Relaxed structures from a DFT study of interstitial Al at the Lomer edge dislocation in Si (Fd-3m)

They can include metastable forms and reference structures, such as a clean host or a free molecule. Learned potentials proposed many of the starting structures, and made any amorphous part.

The defect in the dipole's cell (AlSi560, net moment 1 μB), relaxed in r2SCAN:
561
Lattice="19.118 -19.3038 -1.9265 19.1181 19.3038 1.9234 0 0 15.3992" pbc="T T T"
Si 19.196 -17.249 -0.003
Si 21.215 -15.867 -0.003
Si 17.392 -15.836 -0.003
Si 15.894 -11.676 -0.002
Si 19.63 -11.738 -0.003
Si 23.471 -11.737 -0.004
Si 12.124 -11.553 -0.002
Si 25.452 -10.376 -0.005
Si 10.192 -10.288 -0.001
Si 14.05 -10.291 -0.002
Si 17.786 -10.316 -0.002
Si 21.556 -10.347 -0.004
Si 8.274 -6.469 0
Si 12.118 -6.468 -0.001
Si 15.832 -6.305 -0.002
Si 19.537 -6.194 -0.003
Si 23.401 -6.169 -0.002
Si 27.341 -6.061 -0.009
Si 31.281 -6.06 -0.009
Si 10.196 -5.236 -0.001
Si 6.491 -5.02 -0.001
Si 13.902 -5.02 -0.001
Si 17.586 -4.813 -0.003
Si 21.402 -4.805 -0.003
Si 25.296 -4.744 -0.008
Si 33.329 -4.742 -0.006
Si 29.312 -4.624 -0.03
Si 9.008 -1.243 -0.001
Si 11.39 -1.242 0
Si 5.411 -0.765 -0.001
Si 14.986 -0.763 -0.002
Si 1.537 -0.708 -0.001
Si 18.855 -0.71 -0.002
Si 22.721 -0.674 -0.005
Si 35.9 -0.666 -0.007
Si 26.658 -0.546 -0.018
Si 31.956 -0.539 -0.018
Si 18.846 -18.59 1.923
Si 17.58 -14.482 1.923
Si 21.395 -14.497 1.922
Si 19.533 -13.105 1.922
Si 23.398 -13.139 1.921
Si 15.825 -12.991 1.921
Si 10.194 -9.007 1.924
Si 14.052 -9.006 1.923
Si 17.786 -8.98 1.922
Si 21.556 -8.956 1.921
Si 25.449 -8.943 1.921
Si 29.313 -8.936 1.922
Si 8.261 -7.744 1.924
Si 12.127 -7.743 1.924
Si 15.897 -7.619 1.923
Si 19.633 -7.561 1.922
Si 23.476 -7.572 1.921
Si 27.377 -7.497 1.921
Si 10.198 -3.99 1.924
Si 6.585 -3.719 1.924
Si 13.812 -3.718 1.923
Si 17.398 -3.457 1.922
Si 21.22 -3.436 1.922
Si 25.149 -3.352 1.922
Si 33.468 -3.347 1.922
Si 29.309 -3.22 1.921
Si 8.508 -2.476 1.924
Si 11.887 -2.476 1.924
Si 4.986 -2.098 1.924
Si 15.411 -2.096 1.923
Si 19.208 -2.052 1.923
Si 23.06 -2.018 1.923
Si 35.567 -2.014 1.921
Si 27.08 -1.911 1.922
Si 31.537 -1.901 1.92
Al 29.276 -0.249 1.929
Si 7.942 1.893 1.924
Si 12.454 1.894 1.924
Si 3.938 2.02 1.924
Si 16.45 2.023 1.924
Si 20.303 2.055 1.924
Si 24.086 2.103 1.924
Si 34.525 2.104 1.92
Si 27.621 2.475 1.922
Si 30.992 2.476 1.922
Si 10.199 3.108 1.924
Si 6.046 3.34 1.923
Si 14.348 3.342 1.925
Si 18.291 3.438 1.925
Si 22.106 3.468 1.925
Si 25.69 3.718 1.924
Si 32.923 3.721 1.922
Si 29.307 3.995 1.923
Si 8.26 7.477 1.923
Si 12.131 7.478 1.923
Si 16.035 7.568 1.924
Si 19.873 7.567 1.925
Si 23.608 7.627 1.924
Si 27.378 7.75 1.923
Si 10.196 8.919 1.923
Si 14.057 8.93 1.923
Si 17.95 8.96 1.924
Si 21.718 8.988 1.924
Si 25.453 9.012 1.924
Si 23.68 12.997 1.923
Si 16.107 13.138 1.925
Si 19.973 13.112 1.924
Si 18.107 14.5 1.923
Si 21.926 14.49 1.923
Si 19.198 -17.248 3.848
Si 21.217 -15.867 3.847
Si 17.392 -15.837 3.848
Si 15.894 -11.677 3.847
Si 19.631 -11.738 3.847
Si 23.471 -11.737 3.846
Si 12.125 -11.552 3.848
Si 25.452 -10.376 3.847
Si 10.192 -10.288 3.849
Si 14.051 -10.29 3.847
Si 17.785 -10.317 3.846
Si 21.556 -10.346 3.846
Si 8.274 -6.469 3.849
Si 12.119 -6.468 3.848
Si 15.832 -6.305 3.847
Si 19.538 -6.193 3.846
Si 23.4 -6.17 3.845
Si 10.196 -5.236 3.849
Si 6.491 -5.02 3.849
Si 13.903 -5.019 3.848
Si 17.586 -4.813 3.847
Si 21.402 -4.804 3.847
Si 9.007 -1.244 3.849
Si 11.39 -1.243 3.849
Si 5.411 -0.765 3.849
Si 14.986 -0.763 3.848
Si 1.537 -0.709 3.849
Si 18.856 -0.71 3.848
Si 35.9 -0.666 3.849
Si 7.547 0.544 3.849
Si 12.85 0.546 3.849
Si 3.603 0.668 3.849
Si 16.791 0.674 3.849
Si 20.661 0.716 3.85
Si 34.1 0.778 3.847
Si 10.197 4.569 3.849
Si 6.172 4.737 3.848
Si 14.219 4.739 3.85
Si 18.109 4.807 3.85
Si 25.605 5.025 3.848
Si 33.012 5.027 3.846
Si 8.235 6.03 3.848
Si 12.158 6.033 3.849
Si 16.109 6.168 3.849
Si 23.673 6.311 3.847
Si 27.387 6.475 3.848
Si 31.229 6.475 3.847
Si 21.72 10.324 3.848
Si 25.455 10.297 3.848
Si 14.058 10.363 3.849
Si 17.951 10.351 3.849
Si 16.032 11.735 3.849
Si 19.874 11.745 3.849
Si 23.61 11.684 3.848
Si 12.132 11.808 3.849
Si 22.116 15.846 3.848
Si 18.288 15.87 3.848
Si 20.306 17.253 3.847
Si 27.342 -6.061 3.852
Si 31.281 -6.059 3.852
Si 25.296 -4.744 3.85
Si 33.329 -4.742 3.851
Si 29.311 -4.623 3.873
Si 22.721 -0.674 3.851
Si 26.657 -0.545 3.862
Si 31.956 -0.539 3.86
Si 24.513 0.781 3.851
Si 28.102 1.278 3.896
Si 30.508 1.278 3.891
Si 21.919 4.82 3.851
Si 29.308 5.24 3.851
Si 19.969 6.201 3.85
Si 18.848 -18.592 5.773
Si 17.582 -14.481 5.773
Si 21.396 -14.497 5.772
Si 19.535 -13.105 5.772
Si 23.399 -13.139 5.772
Si 15.833 -12.984 5.776
Si 10.194 -9.007 5.773
Si 14.052 -9.005 5.772
Si 17.787 -8.979 5.77
Si 21.556 -8.955 5.771
Si 25.449 -8.943 5.773
Si 29.313 -8.934 5.773
Si 8.261 -7.744 5.774
Si 12.128 -7.743 5.773
Si 15.897 -7.619 5.772
Si 19.634 -7.56 5.771
Si 23.476 -7.571 5.771
Si 27.375 -7.497 5.777
Si 10.198 -3.991 5.774
Si 6.585 -3.72 5.774
Si 13.812 -3.718 5.774
Si 17.397 -3.457 5.772
Si 21.22 -3.436 5.772
Si 25.164 -3.342 5.771
Si 33.459 -3.34 5.772
Si 29.309 -3.121 5.771
Si 8.508 -2.477 5.774
Si 11.887 -2.477 5.774
Si 4.987 -2.098 5.774
Si 15.411 -2.097 5.773
Si 19.208 -2.053 5.773
Si 23.063 -2.025 5.774
Si 35.565 -2.02 5.773
Si 27.065 -1.902 5.779
Si 31.558 -1.899 5.778
Si 7.943 1.893 5.773
Si 12.453 1.894 5.774
Si 3.939 2.021 5.774
Si 16.449 2.024 5.774
Si 20.301 2.056 5.775
Si 24.088 2.106 5.779
Si 34.523 2.106 5.775
Si 27.6 2.506 5.828
Si 31.012 2.504 5.823
Si 10.199 3.108 5.774
Si 6.047 3.34 5.773
Si 14.346 3.342 5.775
Si 18.289 3.439 5.775
Si 22.105 3.467 5.778
Si 25.674 3.739 5.783
Si 32.937 3.739 5.78
Si 29.307 4 5.781
Si 8.26 7.477 5.773
Si 12.131 7.478 5.774
Si 16.035 7.568 5.775
Si 19.872 7.568 5.775
Si 23.609 7.626 5.772
Si 27.377 7.752 5.773
Si 10.196 8.92 5.774
Si 14.057 8.93 5.775
Si 17.949 8.96 5.775
Si 21.719 8.987 5.772
Si 25.452 9.013 5.772
Si 23.68 12.997 5.772
Si 16.107 13.139 5.772
Si 19.972 13.113 5.773
Si 18.107 14.501 5.773
Si 21.926 14.49 5.773
Si 19.198 -17.248 7.697
Si 21.217 -15.867 7.696
Si 17.391 -15.839 7.697
Si 15.9 -11.669 7.698
Si 19.632 -11.736 7.696
Si 23.472 -11.737 7.697
Si 12.127 -11.546 7.698
Si 25.452 -10.376 7.698
Si 10.192 -10.286 7.699
Si 14.053 -10.287 7.698
Si 17.79 -10.311 7.697
Si 21.558 -10.345 7.696
Si 8.274 -6.47 7.699
Si 12.118 -6.469 7.698
Si 15.831 -6.306 7.698
Si 19.537 -6.194 7.697
Si 23.401 -6.169 7.695
Si 27.349 -6.044 7.697
Si 31.273 -6.042 7.698
Si 10.196 -5.237 7.699
Si 6.491 -5.021 7.699
Si 13.902 -5.02 7.698
Si 17.586 -4.813 7.697
Si 21.401 -4.806 7.697
Si 25.294 -4.742 7.696
Si 33.331 -4.741 7.697
Si 29.311 -4.581 7.699
Si 9.008 -1.244 7.699
Si 11.39 -1.243 7.699
Si 5.412 -0.765 7.699
Si 14.985 -0.764 7.698
Si 1.539 -0.709 7.699
Si 18.852 -0.71 7.698
Si 22.719 -0.673 7.697
Si 35.902 -0.666 7.697
Si 26.655 -0.549 7.699
Si 31.96 -0.544 7.699
Si 7.548 0.543 7.698
Si 12.849 0.545 7.699
Si 3.604 0.667 7.699
Si 16.79 0.673 7.699
Si 20.658 0.714 7.699
Si 24.52 0.769 7.699
Si 34.095 0.769 7.697
Si 28.116 1.236 7.715
Si 30.496 1.239 7.714
Si 10.197 4.569 7.699
Si 6.173 4.737 7.698
Si 14.219 4.74 7.699
Si 18.107 4.808 7.7
Si 21.916 4.822 7.702
Si 25.594 5.038 7.707
Si 33.021 5.038 7.704
Si 29.308 5.253 7.702
Si 8.236 6.031 7.699
Si 12.158 6.033 7.699
Si 16.108 6.169 7.7
Si 19.966 6.203 7.701
Si 23.665 6.32 7.702
Si 27.383 6.48 7.699
Si 31.233 6.481 7.698
Si 21.719 10.326 7.696
Si 25.454 10.298 7.697
Si 14.058 10.363 7.701
Si 17.95 10.352 7.699
Si 16.031 11.736 7.699
Si 19.874 11.745 7.697
Si 23.61 11.685 7.697
Si 12.134 11.808 7.705
Si 22.117 15.845 7.698
Si 18.289 15.87 7.698
Si 20.306 17.252 7.698
Si 18.848 -18.592 9.622
Si 17.582 -14.481 9.62
Si 21.396 -14.497 9.621
Si 19.535 -13.104 9.621
Si 23.398 -13.14 9.621
Si 15.833 -12.983 9.619
Si 10.194 -9.007 9.624
Si 14.052 -9.004 9.624
Si 17.787 -8.98 9.624
Si 21.557 -8.955 9.621
Si 25.451 -8.939 9.621
Si 29.313 -8.932 9.621
Si 8.261 -7.744 9.625
Si 12.127 -7.743 9.624
Si 15.897 -7.618 9.623
Si 19.634 -7.561 9.623
Si 23.476 -7.57 9.621
Si 27.378 -7.49 9.621
Si 10.197 -3.991 9.624
Si 6.585 -3.72 9.624
Si 13.811 -3.719 9.623
Si 17.396 -3.458 9.622
Si 21.219 -3.436 9.622
Si 25.162 -3.344 9.621
Si 33.459 -3.342 9.622
Si 29.308 -3.114 9.621
Si 8.508 -2.477 9.623
Si 11.887 -2.477 9.624
Si 4.987 -2.098 9.624
Si 15.41 -2.097 9.623
Si 19.206 -2.053 9.623
Si 23.061 -2.024 9.622
Si 35.565 -2.019 9.621
Si 27.057 -1.9 9.622
Si 31.562 -1.899 9.622
Si 7.943 1.893 9.623
Si 12.453 1.894 9.624
Si 3.939 2.02 9.623
Si 16.449 2.024 9.624
Si 20.301 2.056 9.623
Si 24.091 2.102 9.623
Si 34.522 2.103 9.621
Si 27.616 2.487 9.622
Si 30.998 2.487 9.623
Si 10.199 3.107 9.623
Si 6.047 3.34 9.623
Si 14.347 3.342 9.624
Si 18.29 3.438 9.624
Si 22.108 3.464 9.624
Si 25.688 3.724 9.623
Si 32.925 3.726 9.621
Si 29.307 3.999 9.622
Si 8.26 7.477 9.623
Si 12.131 7.478 9.624
Si 16.035 7.569 9.625
Si 19.87 7.57 9.624
Si 23.601 7.636 9.623
Si 27.376 7.757 9.623
Si 10.196 8.921 9.624
Si 14.057 8.929 9.626
Si 17.947 8.962 9.624
Si 21.712 8.994 9.623
Si 25.45 9.016 9.623
Si 23.68 12.997 9.623
Si 16.106 13.139 9.623
Si 19.973 13.111 9.623
Si 18.108 14.499 9.623
Si 21.926 14.489 9.623
Si 19.198 -17.248 11.546
Si 21.216 -15.867 11.546
Si 17.393 -15.837 11.544
Si 15.894 -11.677 11.549
Si 19.631 -11.737 11.546
Si 23.471 -11.738 11.545
Si 12.125 -11.551 11.548
Si 25.451 -10.377 11.544
Si 10.192 -10.288 11.549
Si 14.051 -10.29 11.549
Si 17.785 -10.317 11.548
Si 21.557 -10.346 11.546
Si 8.274 -6.469 11.55
Si 12.118 -6.468 11.549
Si 15.831 -6.305 11.548
Si 19.537 -6.193 11.547
Si 23.401 -6.169 11.546
Si 27.349 -6.044 11.545
Si 31.273 -6.042 11.546
Si 10.196 -5.236 11.549
Si 6.491 -5.02 11.549
Si 13.903 -5.019 11.549
Si 17.586 -4.813 11.547
Si 21.402 -4.805 11.547
Si 25.293 -4.742 11.546
Si 33.331 -4.741 11.547
Si 29.311 -4.581 11.544
Si 9.007 -1.244 11.548
Si 11.39 -1.243 11.549
Si 5.412 -0.765 11.549
Si 14.985 -0.764 11.548
Si 1.539 -0.709 11.548
Si 18.852 -0.71 11.547
Si 22.719 -0.673 11.547
Si 35.901 -0.665 11.545
Si 26.655 -0.548 11.545
Si 31.959 -0.544 11.544
Si 7.548 0.543 11.548
Si 12.849 0.545 11.549
Si 3.604 0.667 11.548
Si 16.79 0.673 11.548
Si 20.658 0.715 11.548
Si 24.52 0.769 11.547
Si 34.095 0.769 11.544
Si 28.116 1.237 11.53
Si 30.496 1.24 11.532
Si 10.197 4.568 11.548
Si 6.173 4.737 11.547
Si 14.219 4.739 11.549
Si 18.108 4.807 11.548
Si 21.917 4.822 11.547
Si 25.594 5.038 11.539
Si 33.022 5.038 11.538
Si 29.309 5.253 11.543
Si 8.236 6.03 11.548
Si 12.158 6.032 11.549
Si 16.11 6.167 11.549
Si 19.967 6.202 11.548
Si 23.665 6.32 11.545
Si 27.383 6.48 11.546
Si 31.233 6.481 11.545
Si 25.454 10.299 11.549
Si 14.056 10.367 11.548
Si 17.95 10.352 11.549
Si 16.031 11.737 11.549
Si 19.873 11.746 11.55
Si 23.61 11.685 11.548
Si 12.131 11.815 11.548
Si 22.117 15.845 11.548
Si 18.289 15.87 11.548
Si 20.307 17.252 11.547
Si 21.719 10.326 11.55
Si 27.6 2.507 13.418
Si 31.012 2.504 13.422
Si 18.846 -18.591 13.471
Si 17.58 -14.482 13.47
Si 21.395 -14.497 13.471
Si 19.533 -13.105 13.471
Si 23.398 -13.139 13.47
Si 15.825 -12.991 13.474
Si 10.194 -9.007 13.474
Si 14.052 -9.005 13.473
Si 17.787 -8.98 13.472
Si 21.556 -8.955 13.471
Si 25.448 -8.943 13.468
Si 29.313 -8.935 13.47
Si 8.261 -7.744 13.474
Si 12.127 -7.743 13.473
Si 15.897 -7.619 13.473
Si 19.633 -7.561 13.472
Si 23.476 -7.571 13.471
Si 27.375 -7.498 13.464
Si 10.198 -3.99 13.474
Si 6.585 -3.719 13.474
Si 13.812 -3.718 13.473
Si 17.397 -3.457 13.472
Si 21.22 -3.436 13.471
Si 25.163 -3.342 13.47
Si 33.459 -3.34 13.472
Si 29.309 -3.121 13.471
Si 8.508 -2.476 13.473
Si 11.887 -2.476 13.474
Si 4.986 -2.098 13.474
Si 15.411 -2.096 13.473
Si 19.208 -2.052 13.472
Si 23.063 -2.025 13.471
Si 35.564 -2.02 13.47
Si 27.065 -1.902 13.465
Si 31.558 -1.899 13.465
Si 7.942 1.893 13.473
Si 12.453 1.894 13.473
Si 3.939 2.021 13.473
Si 16.449 2.024 13.473
Si 20.301 2.056 13.472
Si 24.088 2.105 13.468
Si 34.523 2.106 13.465
Si 10.199 3.107 13.473
Si 6.046 3.34 13.472
Si 14.347 3.342 13.474
Si 18.289 3.438 13.474
Si 22.106 3.466 13.472
Si 25.674 3.739 13.463
Si 32.937 3.739 13.462
Si 29.307 4 13.464
Si 8.26 7.477 13.472
Si 12.131 7.478 13.473
Si 16.036 7.568 13.473
Si 19.872 7.568 13.473
Si 23.609 7.626 13.474
Si 27.377 7.752 13.473
Si 10.196 8.92 13.472
Si 14.058 8.929 13.471
Si 17.949 8.96 13.474
Si 21.719 8.988 13.474
Si 25.452 9.013 13.474
Si 23.68 12.998 13.473
Si 16.106 13.139 13.474
Si 19.972 13.113 13.474
Si 18.108 14.5 13.473
Si 21.926 14.49 13.473
Si 28.102 1.278 15.349
Si 7.547 0.544 15.398
Si 12.85 0.546 15.398
Si 3.603 0.668 15.398
Si 16.792 0.674 15.398
Si 20.661 0.716 15.397
Si 24.514 0.78 15.397
Si 34.1 0.778 15.392
Si 30.507 1.276 15.354
Si 10.197 4.569 15.398
Si 6.172 4.737 15.397
Si 14.219 4.739 15.398
Si 18.109 4.807 15.399
Si 21.919 4.82 15.397
Si 25.605 5.025 15.398
Si 33.012 5.027 15.396
Si 29.308 5.239 15.393
Si 8.235 6.031 15.397
Si 12.158 6.033 15.398
Si 16.109 6.168 15.398
Si 19.968 6.201 15.398
Si 23.673 6.311 15.4
Si 27.387 6.475 15.398
Si 31.229 6.475 15.396
Si 21.72 10.324 15.398
Si 25.455 10.297 15.398
Si 14.059 10.362 15.395
Si 17.951 10.351 15.399
Si 16.032 11.736 15.398
Si 19.874 11.745 15.398
Si 23.61 11.684 15.398
Si 12.134 11.807 15.391
Si 22.116 15.846 15.398
Si 18.289 15.87 15.398
Si 20.306 17.252 15.397
